Relaxed structures from a DFT study of iPrOH adsorbed on bare cubic TaN(100), distorted

They can include metastable forms and reference structures, such as a clean host or a free molecule. Learned potentials proposed many of the starting structures, and made any amorphous part.

A slab (C3H8N48OTa48), relaxed in r2SCAN+rVV10 with the first 32 atoms held:
108
Lattice="12.4087 0 0 0 12.4087 0 0 0 26" pbc="T T F"
N 0 0 5
N 3.102 0 5
N 6.204 0 5
N 9.306 0 5
Ta 1.551 1.551 5
Ta 4.653 1.551 5
Ta 7.755 1.551 5
Ta 10.858 1.551 5
N 0 3.102 5
N 3.102 3.102 5
N 6.204 3.102 5
N 9.306 3.102 5
Ta 1.551 4.653 5
Ta 4.653 4.653 5
Ta 7.755 4.653 5
Ta 10.858 4.653 5
N 0 6.204 5
N 3.102 6.204 5
N 6.204 6.204 5
N 9.306 6.204 5
Ta 1.551 7.755 5
Ta 4.653 7.755 5
Ta 7.755 7.755 5
Ta 10.858 7.755 5
N 0 9.306 5
N 3.102 9.306 5
N 6.204 9.306 5
N 9.306 9.306 5
Ta 1.551 10.858 5
Ta 4.653 10.858 5
Ta 7.755 10.858 5
Ta 10.858 10.858 5
N 4.6 1.367 7.102
N 10.843 1.382 7.145
N 1.604 1.742 7.1
N 7.773 1.712 7.146
Ta 9.445 3.108 7.113
N 1.593 4.466 7.093
N 7.753 4.482 7.149
N 4.625 4.847 7.075
N 10.851 4.827 7.145
Ta 9.159 6.195 7.114
N 4.597 7.57 7.103
N 10.838 7.588 7.144
N 1.604 7.941 7.107
N 7.779 7.931 7.135
Ta 9.451 9.322 7.113
N 1.594 10.67 7.101
N 7.755 10.683 7.144
N 4.609 11.046 7.101
N 10.866 11.032 7.148
Ta 9.17 12.393 7.115
Ta 0.153 0.004 7.193
Ta 2.885 0 7.162
Ta 3.324 3.114 7.174
Ta 6.051 3.103 7.199
Ta 12.32 3.103 7.228
Ta 0.148 6.208 7.192
Ta 2.891 6.2 7.166
Ta 6.282 6.201 7.238
Ta 3.319 9.312 7.161
Ta 6.056 9.3 7.191
Ta 12.324 9.306 7.232
Ta 6.292 12.405 7.232
Ta 7.632 1.423 9.243
Ta 4.783 1.45 9.222
Ta 1.426 1.632 9.22
Ta 10.984 1.668 9.241
Ta 10.976 4.537 9.241
Ta 1.415 4.577 9.216
Ta 7.632 7.638 9.237
Ta 4.787 7.66 9.231
Ta 1.427 7.841 9.225
Ta 10.984 7.877 9.241
Ta 10.985 10.746 9.245
Ta 1.434 10.783 9.222
Ta 4.773 10.928 9.222
Ta 7.632 10.965 9.242
N 9.318 3.099 9.343
Ta 4.74 4.704 9.275
Ta 7.614 4.777 9.255
N 9.294 6.2 9.347
N 9.318 9.311 9.349
N 3.068 0 9.367
N 3.122 3.092 9.354
N 3.06 6.217 9.357
N 3.137 9.305 9.357
N 9.303 12.405 9.351
N 12.378 0.003 9.548
N 6.257 3.082 9.518
N 12.372 6.209 9.544
N 6.236 9.303 9.543
N 0.021 3.105 9.924
N 0.024 9.312 9.922
N 6.185 12.398 9.928
N 6.215 6.236 9.982
O 4.638 4.671 11.502
H 2.598 4.887 11.681
H 5.198 5.444 11.704
H 3.26 2.522 12.038
C 3.444 4.637 12.34
C 3.289 3.232 12.867
H 3.662 6.689 12.972
H 2.354 3.143 13.424
C 3.561 5.694 13.413
H 4.121 2.974 13.524
H 2.666 5.692 14.036
H 4.424 5.498 14.054

A slab (C3H8N48OTa48), relaxed in r2SCAN+rVV10 with the first 32 atoms held:
108
Lattice="12.4087 0 0 0 12.4087 0 0 0 26" pbc="T T F"
N 0 0 5
N 3.102 0 5
N 6.204 0 5
N 9.306 0 5
Ta 1.551 1.551 5
Ta 4.653 1.551 5
Ta 7.755 1.551 5
Ta 10.858 1.551 5
N 0 3.102 5
N 3.102 3.102 5
N 6.204 3.102 5
N 9.306 3.102 5
Ta 1.551 4.653 5
Ta 4.653 4.653 5
Ta 7.755 4.653 5
Ta 10.858 4.653 5
N 0 6.204 5
N 3.102 6.204 5
N 6.204 6.204 5
N 9.306 6.204 5
Ta 1.551 7.755 5
Ta 4.653 7.755 5
Ta 7.755 7.755 5
Ta 10.858 7.755 5
N 0 9.306 5
N 3.102 9.306 5
N 6.204 9.306 5
N 9.306 9.306 5
Ta 1.551 10.858 5
Ta 4.653 10.858 5
Ta 7.755 10.858 5
Ta 10.858 10.858 5
N 4.603 1.368 7.1
N 10.845 1.381 7.146
N 1.603 1.742 7.102
N 7.77 1.714 7.146
Ta 9.445 3.106 7.113
N 1.594 4.465 7.095
N 7.755 4.481 7.146
N 4.622 4.848 7.073
N 10.849 4.825 7.146
Ta 9.159 6.195 7.114
N 4.598 7.57 7.105
N 10.838 7.587 7.143
N 1.602 7.942 7.107
N 7.777 7.929 7.136
Ta 9.45 9.32 7.113
N 1.594 10.67 7.1
N 7.757 10.683 7.145
N 4.609 11.046 7.101
N 10.864 11.031 7.147
Ta 9.169 12.396 7.115
Ta 0.152 0.003 7.193
Ta 2.886 -0.001 7.161
Ta 3.324 3.113 7.174
Ta 6.052 3.106 7.205
Ta 12.321 3.103 7.229
Ta 0.146 6.207 7.193
Ta 2.889 6.201 7.161
Ta 6.281 6.198 7.239
Ta 3.32 9.312 7.161
Ta 6.055 9.301 7.191
Ta 12.323 9.305 7.232
Ta 6.292 12.405 7.232
Ta 4.779 1.446 9.22
Ta 7.633 1.422 9.244
Ta 1.429 1.631 9.222
Ta 10.987 1.668 9.243
Ta 10.979 4.536 9.243
Ta 1.42 4.583 9.216
Ta 7.63 7.637 9.239
Ta 4.787 7.651 9.232
Ta 1.428 7.838 9.223
Ta 10.982 7.877 9.241
Ta 10.985 10.747 9.244
Ta 1.434 10.783 9.221
Ta 4.774 10.928 9.222
Ta 7.632 10.964 9.242
N 9.319 3.098 9.344
Ta 4.739 4.708 9.279
Ta 7.618 4.78 9.256
N 3.057 6.217 9.348
N 9.294 6.201 9.347
N 9.317 9.311 9.349
N 3.122 3.091 9.357
N 3.137 9.302 9.355
N 3.067 12.407 9.367
N 9.303 12.404 9.351
N 12.379 0.002 9.549
N 6.256 3.083 9.528
N 12.371 6.209 9.544
N 6.235 9.301 9.542
N 0.026 3.106 9.924
N 0.024 9.312 9.919
N 6.186 12.398 9.932
N 6.223 6.228 9.989
O 4.616 4.681 11.496
H 4.656 2.64 11.712
H 5.372 5.256 11.721
H 2.402 3.496 12.259
C 4.549 3.513 12.371
H 6.658 3.552 12.803
C 3.186 3.494 13.02
C 5.706 3.55 13.34
H 3.072 2.591 13.622
H 3.054 4.366 13.663
H 5.683 2.669 13.982
H 5.649 4.437 13.977

A slab (C3H8N48OTa48), relaxed in r2SCAN+rVV10 with the first 32 atoms held:
108
Lattice="12.4087 0 0 0 12.4087 0 0 0 26" pbc="T T F"
N 0 0 5
N 3.102 0 5
N 6.204 0 5
N 9.306 0 5
Ta 1.551 1.551 5
Ta 4.653 1.551 5
Ta 7.755 1.551 5
Ta 10.858 1.551 5
N 0 3.102 5
N 3.102 3.102 5
N 6.204 3.102 5
N 9.306 3.102 5
Ta 1.551 4.653 5
Ta 4.653 4.653 5
Ta 7.755 4.653 5
Ta 10.858 4.653 5
N 0 6.204 5
N 3.102 6.204 5
N 6.204 6.204 5
N 9.306 6.204 5
Ta 1.551 7.755 5
Ta 4.653 7.755 5
Ta 7.755 7.755 5
Ta 10.858 7.755 5
N 0 9.306 5
N 3.102 9.306 5
N 6.204 9.306 5
N 9.306 9.306 5
Ta 1.551 10.858 5
Ta 4.653 10.858 5
Ta 7.755 10.858 5
Ta 10.858 10.858 5
Ta 2.964 0.003 7.114
N 4.653 1.379 7.146
N 10.814 1.362 7.095
N 1.559 1.722 7.146
N 7.787 1.746 7.072
Ta 3.249 3.093 7.114
N 1.569 4.484 7.144
N 7.81 4.468 7.106
N 4.632 4.827 7.136
N 10.806 4.839 7.106
Ta 2.958 6.216 7.113
N 4.651 7.581 7.144
N 10.814 7.567 7.1
N 1.546 7.929 7.147
N 7.799 7.944 7.101
Ta 3.239 9.295 7.115
N 1.563 10.688 7.147
N 7.806 10.674 7.1
N 4.639 11.021 7.146
N 10.805 11.048 7.102
Ta 0.087 0 7.23
Ta 6.356 0.004 7.205
Ta 9.084 0.011 7.174
Ta 6.127 3.096 7.239
Ta 9.519 3.098 7.161
Ta 12.262 3.104 7.193
Ta 0.085 6.203 7.232
Ta 6.353 6.199 7.191
Ta 9.088 6.21 7.161
Ta 6.116 9.303 7.232
Ta 9.523 9.306 7.161
Ta 12.256 9.309 7.193
Ta 1.429 1.434 9.243
Ta 10.988 1.481 9.216
Ta 4.779 4.535 9.239
Ta 7.622 4.549 9.233
Ta 10.98 4.735 9.223
Ta 1.426 4.774 9.241
Ta 1.424 7.644 9.244
Ta 10.974 7.681 9.22
Ta 7.634 7.826 9.222
Ta 4.776 7.862 9.242
Ta 4.776 10.728 9.244
Ta 7.629 10.753 9.22
Ta 10.98 10.938 9.222
Ta 1.421 10.975 9.243
Ta 7.67 1.605 9.278
Ta 4.79 1.678 9.256
N 3.115 3.099 9.347
N 9.351 3.115 9.349
N 3.091 6.209 9.349
N 3.089 12.405 9.344
N 9.271 6.2 9.354
N 3.106 9.302 9.351
N 9.341 9.304 9.367
N 9.286 12.397 9.357
N 0.037 3.107 9.544
N 6.174 6.199 9.541
N 0.03 9.309 9.548
N 6.151 12.39 9.528
N 12.382 0.004 9.924
N 12.384 6.21 9.918
N 6.223 9.296 9.931
N 6.186 3.124 9.989
O 7.789 1.576 11.496
H 7.034 2.154 11.716
H 7.738 11.944 11.706
H 9.989 0.383 12.278
C 7.842 0.405 12.369
H 5.729 0.448 12.778
C 9.198 0.378 13.031
C 6.675 0.443 13.325
H 9.304 11.879 13.628
H 9.327 1.245 13.682
H 6.726 1.328 13.964
H 6.69 11.969 13.966

A slab (C3H8N48OTa48), relaxed in r2SCAN+rVV10 with the first 32 atoms held:
108
Lattice="12.4087 0 0 0 12.4087 0 0 0 26" pbc="T T F"
N 0 0 5
N 3.102 0 5
N 6.204 0 5
N 9.306 0 5
Ta 1.551 1.551 5
Ta 4.653 1.551 5
Ta 7.755 1.551 5
Ta 10.858 1.551 5
N 0 3.102 5
N 3.102 3.102 5
N 6.204 3.102 5
N 9.306 3.102 5
Ta 1.551 4.653 5
Ta 4.653 4.653 5
Ta 7.755 4.653 5
Ta 10.858 4.653 5
N 0 6.204 5
N 3.102 6.204 5
N 6.204 6.204 5
N 9.306 6.204 5
Ta 1.551 7.755 5
Ta 4.653 7.755 5
Ta 7.755 7.755 5
Ta 10.858 7.755 5
N 0 9.306 5
N 3.102 9.306 5
N 6.204 9.306 5
N 9.306 9.306 5
Ta 1.551 10.858 5
Ta 4.653 10.858 5
Ta 7.755 10.858 5
Ta 10.858 10.858 5
N 4.602 1.366 7.104
N 10.841 1.378 7.144
N 1.607 1.74 7.1
N 7.773 1.712 7.145
Ta 9.448 3.105 7.114
N 1.591 4.462 7.089
N 7.755 4.481 7.144
N 4.625 4.846 7.08
N 10.851 4.824 7.143
Ta 9.16 6.195 7.114
N 4.597 7.571 7.102
N 10.838 7.588 7.145
N 1.605 7.939 7.105
N 7.778 7.93 7.132
Ta 9.45 9.323 7.112
N 1.592 10.67 7.1
N 7.754 10.683 7.145
N 4.611 11.047 7.102
N 10.867 11.031 7.147
Ta 9.17 12.392 7.115
Ta 0.152 0.004 7.192
Ta 3.327 3.113 7.174
Ta 6.052 3.104 7.201
Ta 12.321 3.099 7.224
Ta 0.149 6.206 7.197
Ta 2.893 6.197 7.168
Ta 6.284 6.198 7.236
Ta 3.318 9.314 7.161
Ta 6.055 9.303 7.191
Ta 12.323 9.305 7.232
Ta 2.886 12.406 7.161
Ta 6.292 12.405 7.234
Ta 7.633 1.425 9.242
Ta 4.782 1.456 9.224
Ta 1.424 1.631 9.221
Ta 10.986 1.667 9.241
Ta 10.983 4.532 9.243
Ta 1.423 4.574 9.212
Ta 7.637 7.64 9.234
Ta 4.796 7.658 9.227
Ta 1.426 7.846 9.222
Ta 10.984 7.876 9.242
Ta 10.986 10.745 9.245
Ta 1.437 10.785 9.22
Ta 4.772 10.928 9.223
Ta 7.633 10.966 9.243
N 3.124 3.088 9.349
N 9.32 3.098 9.342
Ta 4.733 4.723 9.286
Ta 7.618 4.777 9.253
N 9.297 6.199 9.345
N 9.318 9.31 9.348
N 3.068 0 9.366
N 3.059 6.219 9.352
N 3.14 9.301 9.36
N 9.303 12.404 9.351
N 12.378 0.001 9.548
N 6.255 3.088 9.521
N 12.372 6.21 9.541
N 6.239 9.304 9.543
N 0.018 3.097 9.932
N 0.025 9.312 9.922
N 6.185 12.399 9.924
N 6.241 6.232 9.996
O 4.722 4.707 11.554
H 1.935 5.081 11.615
H 5.504 5.297 11.616
H 2.514 3.428 11.997
H 3.368 7.035 12.021
C 2.45 4.454 12.357
C 3.816 5.026 12.652
C 3.786 6.522 12.892
H 4.786 6.916 13.086
H 1.834 4.474 13.257
H 4.233 4.515 13.527
H 3.16 6.748 13.757

A slab (C3H8N48OTa48), relaxed in rev-vdW-DF2 with the first 32 atoms held:
108
Lattice="12.4534 0 0 0 12.4534 0 0 0 26.0936" pbc="T T F"
N 0 0 5.018
N 3.113 0 5.018
N 6.226 0 5.018
N 9.339 0 5.018
Ta 1.557 1.557 5.018
Ta 4.67 1.557 5.018
Ta 7.783 1.557 5.018
Ta 10.897 1.557 5.018
N 0 3.113 5.018
N 3.113 3.113 5.018
N 6.226 3.113 5.018
N 9.339 3.113 5.018
Ta 1.557 4.67 5.018
Ta 4.67 4.67 5.018
Ta 7.783 4.67 5.018
Ta 10.897 4.67 5.018
N 0 6.226 5.018
N 3.113 6.226 5.018
N 6.226 6.226 5.018
N 9.339 6.226 5.018
Ta 1.557 7.783 5.018
Ta 4.67 7.783 5.018
Ta 7.783 7.783 5.018
Ta 10.897 7.783 5.018
N 0 9.339 5.018
N 3.113 9.339 5.018
N 6.226 9.339 5.018
N 9.339 9.339 5.018
Ta 1.557 10.897 5.018
Ta 4.67 10.897 5.018
Ta 7.783 10.897 5.018
Ta 10.897 10.897 5.018
N 10.874 1.371 7.143
N 7.796 1.741 7.105
N 7.818 4.491 7.147
N 10.871 7.6 7.147
N 7.811 7.963 7.145
N 7.816 10.722 7.144
N 10.865 11.08 7.149
Ta 2.98 0.002 7.16
Ta 6.368 0.007 7.241
Ta 9.146 0.012 7.197
N 4.671 1.391 7.164
N 1.565 1.722 7.166
Ta 3.257 3.109 7.161
Ta 9.521 3.105 7.181
Ta 12.323 3.113 7.235
N 1.57 4.502 7.164
N 4.655 4.84 7.158
N 10.863 4.846 7.153
Ta 2.974 6.229 7.163
Ta 6.359 6.222 7.232
Ta 9.148 6.229 7.179
N 4.665 7.614 7.166
N 1.558 7.948 7.167
Ta 3.252 9.334 7.158
Ta 9.526 9.339 7.18
Ta 12.322 9.341 7.235
N 1.57 10.73 7.166
N 4.661 11.06 7.169
Ta 6.137 3.112 7.265
Ta 0.098 6.222 7.26
Ta 6.131 9.338 7.257
Ta 0.101 12.452 7.26
Ta 1.466 1.476 9.275
Ta 11 1.548 9.26
Ta 7.726 1.579 9.308
Ta 4.772 1.658 9.286
Ta 4.768 4.579 9.277
Ta 7.68 4.618 9.273
Ta 10.991 4.691 9.268
Ta 1.464 4.755 9.272
Ta 1.461 7.707 9.276
Ta 7.691 7.817 9.265
Ta 10.982 7.77 9.263
Ta 4.767 7.863 9.278
Ta 4.77 10.79 9.28
Ta 7.685 10.819 9.264
Ta 10.988 10.916 9.267
Ta 1.458 10.979 9.274
N 3.111 3.112 9.415
N 9.384 3.126 9.418
N 3.115 6.231 9.411
N 9.307 6.224 9.407
N 3.108 9.335 9.414
N 9.375 9.337 9.441
N 3.114 12.45 9.402
N 9.321 12.438 9.412
N 0.037 3.118 9.621
N 6.202 6.223 9.6
N 0.03 9.341 9.623
N 6.186 12.435 9.565
N 12.415 0.003 9.785
N 12.415 6.232 9.779
N 6.25 9.326 9.843
N 6.231 3.128 9.868
O 7.797 1.6 11.54
H 7.049 2.193 11.78
H 7.838 12.009 11.797
H 10.037 0.519 12.42
C 7.879 0.448 12.452
H 5.741 0.394 12.797
C 9.219 0.499 13.155
C 6.677 0.448 13.374
H 9.294 1.393 13.791
H 9.347 12.059 13.784
H 6.663 1.354 14.002
H 6.716 12.028 14.04

A slab (C3H8N48OTa48), relaxed in vdW-DF2 with the first 32 atoms held:
108
Lattice="12.7711 0 0 0 12.7711 0 0 0 26.7592" pbc="T T F"
N 0 0 5.146
N 3.193 0 5.146
N 6.385 0 5.146
N 9.578 0 5.146
Ta 1.596 1.596 5.146
Ta 4.789 1.596 5.146
Ta 7.981 1.596 5.146
Ta 11.175 1.596 5.146
N 0 3.193 5.146
N 3.193 3.193 5.146
N 6.385 3.193 5.146
N 9.578 3.193 5.146
Ta 1.596 4.789 5.146
Ta 4.789 4.789 5.146
Ta 7.981 4.789 5.146
Ta 11.175 4.789 5.146
N 0 6.385 5.146
N 3.193 6.385 5.146
N 6.385 6.385 5.146
N 9.578 6.385 5.146
Ta 1.596 7.981 5.146
Ta 4.789 7.981 5.146
Ta 7.981 7.981 5.146
Ta 11.175 7.981 5.146
N 0 9.578 5.146
N 3.193 9.578 5.146
N 6.385 9.578 5.146
N 9.578 9.578 5.146
Ta 1.596 11.175 5.146
Ta 4.789 11.175 5.146
Ta 7.981 11.175 5.146
Ta 11.175 11.175 5.146
Ta 3.12 0.122 7.331
N 11.124 1.433 7.323
N 8.019 1.783 7.295
Ta 3.273 3.066 7.331
N 8.047 4.588 7.327
N 4.725 4.9 7.344
N 11.112 4.996 7.328
Ta 3.115 6.522 7.331
N 11.122 7.817 7.328
N 8.032 8.152 7.326
Ta 3.258 9.443 7.334
N 8.042 10.979 7.322
N 11.108 11.386 7.325
Ta 9.333 0.002 7.392
N 4.877 1.433 7.391
N 1.513 1.759 7.38
Ta 9.818 3.209 7.377
Ta 12.591 3.227 7.404
N 1.653 4.693 7.354
Ta 6.568 6.353 7.404
Ta 9.337 6.377 7.377
N 4.88 7.82 7.379
N 1.493 8.145 7.385
Ta 9.817 9.597 7.377
Ta 12.583 9.612 7.404
N 1.645 11.073 7.355
N 4.737 11.266 7.357
Ta 6.57 12.75 7.424
Ta 0.049 0.017 7.509
Ta 6.342 3.17 7.512
Ta 0.046 6.402 7.511
Ta 6.334 9.556 7.511
Ta 11.345 1.509 9.547
Ta 4.927 4.63 9.53
Ta 11.323 4.923 9.548
Ta 1.45 4.958 9.543
Ta 11.316 7.887 9.55
Ta 7.834 8.061 9.549
Ta 4.922 11.005 9.543
Ta 7.821 11.008 9.542
Ta 1.453 11.332 9.542
Ta 11.327 11.312 9.55
N 9.582 0.009 9.598
Ta 1.47 1.46 9.569
Ta 7.886 1.648 9.591
Ta 4.957 1.735 9.586
N 3.236 3.178 9.601
N 9.599 3.205 9.575
Ta 7.819 4.635 9.554
N 3.158 6.394 9.602
N 9.569 6.395 9.586
Ta 1.451 7.857 9.573
Ta 4.924 8.106 9.57
N 3.209 9.568 9.605
N 9.585 9.573 9.591
N 3.162 12.762 9.597
N 0.045 3.218 9.788
N 6.348 6.36 9.788
N 0.028 9.603 9.794
N 6.328 12.723 9.791
N 12.759 0.017 10.296
N 6.364 3.217 10.342
N 12.752 6.403 10.296
N 6.394 9.553 10.3
O 8.067 1.648 11.855
H 7.392 2.27 12.2
H 8.853 12.576 12.245
H 6.427 12.489 12.806
C 8.413 0.592 12.86
H 10.333 1.516 13.258
C 7.139 0.095 13.541
C 9.463 1.162 13.813
H 6.665 0.899 14.114
H 7.383 12.057 14.233
H 9.053 1.995 14.391
H 9.79 0.387 14.511
